Relaxed structures: Fm-3m Ag(111) on P-3m1 BaMg2As2(0001)

9 cells of Ag(111) on 4 of BaMg2As2(0001), with [01-1] along [11-20]; the film is strained by +3.2% and +3.2% in the plane and −2.3% along its normal. The learned potential PET-MAD placed the film on the substrate, for up to three pairs of terminations. DFT then relaxed up to 6 Å on each side of the interface, with the rest of the substrate held and the rest of the film rigid, and the same atoms of each slab alone.

The interface (Ag45As24Ba12Mg24), relaxed in r2SCAN+rVV10:
105
Lattice="8.9361 0 0 -4.468 7.7389 0 0 0 46.08" pbc="T T F"
Mg 2.23 1.292 6.806
Mg 6.698 1.292 6.806
Mg -0.004 5.161 6.806
Mg 4.464 5.161 6.806
As -0.003 2.58 7.383
As 4.465 2.58 7.383
As -2.237 6.449 7.383
As 2.231 6.449 7.383
Ba 0.002 0.005 9.58
Ba 4.47 0.005 9.58
Ba -2.232 3.874 9.58
Ba 2.236 3.874 9.58
As 2.234 1.29 11.686
As 6.702 1.29 11.686
As 0 5.159 11.686
As 4.468 5.159 11.686
Mg 0 2.58 12.485
Mg 4.468 2.58 12.485
Mg -2.234 6.449 12.485
Mg 2.234 6.449 12.485
Mg 2.234 1.29 14.382
Mg 6.702 1.29 14.382
Mg 0 5.159 14.382
Mg 4.468 5.159 14.382
As 0 2.58 15.18
As 4.468 2.58 15.18
As -2.234 6.449 15.18
As 2.234 6.449 15.18
Ba 0 0 17.298
Ba 4.468 0 17.298
Ba -2.234 3.869 17.298
Ba 2.234 3.869 17.298
As 2.234 1.29 19.415
As 6.702 1.29 19.415
As 0 5.159 19.415
As 4.468 5.159 19.415
Mg 0 2.58 20.213
Mg 4.468 2.58 20.213
Mg -2.234 6.449 20.213
Mg 2.234 6.449 20.213
Mg 2.234 1.29 22.111
Mg 6.702 1.29 22.111
Mg 0 5.159 22.111
Mg 4.468 5.159 22.111
As 0 2.58 22.909
As 4.468 2.58 22.909
As -2.234 6.449 22.909
As 2.234 6.449 22.909
Ba -2.225 3.873 25.044
Ba 2.231 3.869 25.024
Ba -4.465 7.735 25.004
Ba 0.002 7.729 25.019
As 6.689 1.294 27.118
As 4.455 5.161 27.134
As 2.223 1.291 27.152
As -0.003 5.164 27.219
Mg 2.255 6.473 27.828
Mg 0.004 2.54 27.853
Mg 4.443 2.564 27.866
Mg -2.263 6.481 27.854
Ag 6.87 0.685 29.913
Ag 3.987 5.688 29.931
Ag 0.938 0.591 30.017
Ag 0.79 5.676 30.004
Ag 3.88 0.576 30.079
Ag 2.393 3.155 30.069
Ag -0.612 3.19 30.33
Ag 5.413 3.186 30.28
Ag -2.068 5.707 30.354
Ag 2.403 6.598 32.208
Ag -0.585 1.37 32.39
Ag 2.4 1.433 32.395
Ag 5.398 1.386 32.394
Ag 0.963 4.047 32.425
Ag 3.857 4.05 32.4
Ag -3.623 6.624 32.401
Ag -0.518 6.622 32.43
Ag -2.078 4.004 32.526
Ag 0.924 2.29 34.68
Ag 3.903 2.29 34.68
Ag 6.881 2.29 34.68
Ag -0.565 4.869 34.68
Ag 2.413 4.869 34.68
Ag 5.392 4.869 34.68
Ag -2.055 7.449 34.68
Ag 0.924 7.449 34.68
Ag 3.903 7.449 34.68
Ag 0.927 0.569 36.971
Ag 3.906 0.569 36.971
Ag 6.885 0.569 36.971
Ag -0.562 3.149 36.971
Ag 2.417 3.149 36.971
Ag 5.395 3.149 36.971
Ag -2.051 5.728 36.971
Ag 0.927 5.728 36.971
Ag 3.906 5.728 36.971
Ag -0.564 1.43 39.263
Ag 2.414 1.43 39.263
Ag 5.393 1.43 39.263
Ag -2.054 4.01 39.263
Ag 0.925 4.01 39.263
Ag 3.904 4.01 39.263
Ag -3.543 6.589 39.263
Ag -0.564 6.589 39.263
Ag 2.414 6.589 39.263

The strained slab of Fm-3m Ag(111) alone (Ag45), relaxed in r2SCAN+rVV10:
45
Lattice="8.9361 0 0 -4.468 7.7389 0 0 0 22.4" pbc="T T F"
Ag 0.908 0.578 6.621
Ag 3.884 0.58 6.62
Ag 6.864 0.578 6.621
Ag -0.584 3.158 6.62
Ag 2.396 3.157 6.62
Ag 5.375 3.159 6.62
Ag -2.069 5.736 6.619
Ag 0.906 5.737 6.622
Ag 3.886 5.737 6.621
Ag -0.581 1.436 8.91
Ag 2.397 1.438 8.911
Ag 5.376 1.437 8.91
Ag -2.071 4.017 8.91
Ag 0.908 4.017 8.91
Ag 3.886 4.017 8.911
Ag -3.561 6.598 8.91
Ag -0.581 6.599 8.91
Ag 2.397 6.597 8.912
Ag 0.907 2.297 11.197
Ag 3.886 2.297 11.197
Ag 6.865 2.297 11.197
Ag -0.582 4.876 11.197
Ag 2.397 4.876 11.197
Ag 5.375 4.876 11.197
Ag -2.071 7.456 11.197
Ag 0.907 7.456 11.197
Ag 3.886 7.456 11.197
Ag 0.91 0.576 13.488
Ag 3.889 0.576 13.488
Ag 6.868 0.576 13.488
Ag -0.579 3.156 13.488
Ag 2.4 3.156 13.488
Ag 5.378 3.156 13.488
Ag -2.068 5.735 13.488
Ag 0.91 5.735 13.488
Ag 3.889 5.735 13.488
Ag -0.581 1.437 15.781
Ag 2.398 1.437 15.781
Ag 5.376 1.437 15.781
Ag -2.07 4.016 15.781
Ag 0.908 4.016 15.781
Ag 3.887 4.016 15.781
Ag -3.56 6.596 15.781
Ag -0.581 6.596 15.781
Ag 2.398 6.596 15.781
